Relaxed structures: amorphous Nb75Hf25 oxide

A learned potential made each cell by melting and quenching, and DFT then relaxed it at 0 K.

A cell of the glass, with its volume free (Hf8Nb22O71), relaxed in r2SCAN+rVV10:
101
Lattice="11.7915 0 0 0 11.7915 0 0 0 11.7915" pbc="T T T"
O 1.467 1.964 0.015
O 3.904 0.941 0.565
Hf 11.704 0.507 0.661
O 7.485 4.67 0.732
O 8.082 9.754 0.697
O 6.358 7.98 0.827
Hf 7.206 2.687 1.068
O 8.181 0.372 1.701
O 1.411 11.781 1.906
O 11.25 2.165 1.95
Nb 8.58 5.485 2.026
Nb 2.919 0.953 2.094
O 8.58 7.364 2.18
O 10.734 11.235 2.271
O 5.947 1.711 2.431
O 10.386 4.989 2.409
Nb 7.105 8.716 2.394
O 8.652 3.254 2.503
O 6.125 10.401 2.56
Nb 10.445 3.193 3.188
Nb 9.237 11.503 3.191
O 3.846 11.603 3.177
O 2.697 2.455 3.353
Nb 5.755 0.227 3.47
O 7.556 5.311 3.545
O 8.425 9.729 3.701
O 6.451 7.826 3.844
O 9.628 1.458 3.976
O 0.421 3.908 4.081
O 7.388 0.248 4.522
Nb 1.904 3.217 4.87
O 4.909 1.179 5.01
Hf 7.294 6.436 5.138
O 2.963 4.834 5.283
O 9.529 11.219 5.253
O 10.047 3.258 5.543
O 5.714 10.227 5.461
O 0.774 1.809 5.627
O 9.347 6.84 5.651
O 2.886 9.663 5.686
O 0.294 9.986 5.687
Hf 7.768 10.042 5.688
O 5.389 6.102 5.756
Hf 8.664 1.43 5.887
O 2.062 7.328 6.242
O 6.786 2.272 6.296
Nb 3.625 6.263 6.32
O 7.657 4.832 6.363
O 7.309 8.097 6.461
O 3.147 2.479 6.597
Nb 4.355 9.937 6.721
Nb 4.897 1.624 6.764
Nb 11.362 2.774 6.784
Nb 1.351 9.008 6.87
Hf 10.746 10.831 6.867
O 10.485 1.017 6.982
O 1.144 3.88 7.004
O 9.317 9.453 7.093
O 7.839 11.661 7.076
O 4.543 8.008 7.235
Nb 9.693 7.474 7.319
O 4.087 11.748 7.253
O 11.501 7.868 7.392
O 5.099 3.531 7.63
Nb 7.012 3.771 7.668
O 8.678 2.588 7.788
O 3.471 5.517 8.039
O 6.13 9.925 8.14
Nb 2.906 3.703 8.171
Hf 6.324 7.69 8.228
O 2.639 9.606 8.228
O 0.326 10.351 8.235
O 9.702 5.746 8.289
O 5.897 1.145 8.602
O 6.764 5.714 8.639
O 11.045 2.899 8.725
O 1.323 1.124 8.874
Nb 7.071 11.412 8.868
O 8.338 7.698 8.962
O 3.556 2.516 9.437
Nb 1.866 11.124 9.441
O 8.738 0.59 9.518
O 1.553 4.079 9.547
O 7.644 3.731 9.585
Nb 9.313 2.53 9.737
Nb 8.528 5.603 9.753
O 3.554 11.52 9.958
O 5.981 8.191 10.123
O 8.036 10.082 10.075
Nb 0.835 2.446 10.152
O 9.712 4.325 10.544
Hf 4.817 1.316 10.595
O 6.435 0.039 10.784
O 10.93 1.872 10.898
O 0.967 11.089 11.013
Nb 7.523 8.42 11.11
O 8.55 6.791 11.286
O 8.464 1.88 11.518
O 5.756 2.723 11.545
O 10.163 11.296 11.565
Nb 8.395 11.556 11.553

A cell of the glass, with its volume free (Hf8Nb22O71), relaxed in r2SCAN+rVV10:
101
Lattice="11.3257 0 0 0 11.3257 0 0 0 11.3257" pbc="T T T"
O 8.495 0.14 0.015
O 0.261 6.012 0.026
Hf 9.312 6.4 0.238
O 4.722 2.93 0.462
O 11.125 0.374 0.601
O 2.906 8.064 0.647
O 2.141 10.492 0.629
Hf 6.156 6.952 0.877
O 6.036 9.135 0.948
Nb 3.545 4.668 1.035
O 1.584 3.515 1.098
O 7.575 5.511 1.088
O 5.504 0.387 1.192
Nb 1.327 7.388 1.201
O 9.484 7.843 1.492
Nb 9.313 0.297 1.635
O 9.883 4.853 1.639
Nb 7.969 3.673 1.815
O 2.436 5.874 1.842
O 9.131 2.097 2.055
O 2.965 1.123 2.183
Nb 4.717 1.769 2.174
O 5.078 5.559 2.207
Nb 1.318 10.832 2.237
O 0.849 8.84 2.341
O 6.406 3.042 2.382
O 7.825 10.777 2.548
O 3.611 3.482 2.595
O 10.443 10.416 2.709
O 0.58 1.243 2.933
O 6.425 7.589 2.857
Nb 6.473 9.524 2.936
O 0.159 6.679 2.973
Nb 1.73 2.684 3.058
Hf 10.338 8.389 3.333
Nb 10.357 5.215 3.418
O 0.501 4.03 3.569
O 8.425 4.379 3.582
O 5.038 10.225 3.72
O 2.369 10.379 3.659
Nb 4.904 6.337 3.927
O 3.928 7.839 3.879
O 5.227 1.641 4.056
O 9.222 6.76 4.165
O 2.46 2.523 4.748
O 3.734 5.057 4.779
O 7.447 9.323 4.764
Hf 3.483 9.466 5.092
O 6.267 6.281 5.176
O 10.953 8.858 5.208
O 10.112 4.747 5.424
Hf 8.033 5.375 5.382
Nb 5.921 2.101 5.714
O 7.105 3.525 5.766
O 2.394 7.832 5.824
Nb 3.049 3.916 6.085
O 6.504 0.487 6.307
O 2.012 10.263 6.285
O 5.095 9.517 6.382
O 1.157 3.937 6.484
Nb 0.972 8.749 6.527
Nb 6.934 9.807 6.467
O 4.392 2.656 6.647
Nb 11.021 4.879 7.089
O 8.488 6.006 7.2
O 0.063 6.735 7.211
O 8.46 10.812 7.427
O 3.317 5.056 7.508
O 7.471 8.421 7.639
O 9.776 3.704 7.913
O 0.933 8.81 8.457
O 5.795 6.546 8.641
Nb 7.626 6.819 8.721
O 7.463 1.871 9.044
O 0.601 4.974 8.98
O 5.078 3.846 9.238
Hf 3.993 5.79 9.237
Nb 8.622 11.318 9.172
O 9.932 1.496 9.31
Hf 0.373 7.017 9.326
O 7.855 4.876 9.425
O 2.584 7.199 9.449
O 1.665 11.04 9.448
Nb 8.809 3.306 9.478
O 10.222 10.415 9.548
O 9.686 6.915 9.581
O 6.99 10.291 9.64
O 5.095 0.881 9.999
O 0.967 2.307 9.981
Nb 0.171 0.504 10.099
O 4.319 9.532 10.067
Nb 5.851 2.58 10.215
Hf 2.306 9.229 10.222
O 2.738 4.625 10.531
O 10.16 3.822 10.716
Nb 0.809 3.984 10.722
O 7.486 7.299 10.692
Nb 5.613 10.516 10.845
O 0.586 8.377 10.956
O 4.734 5.933 11.203
O 7.504 3.034 11.265
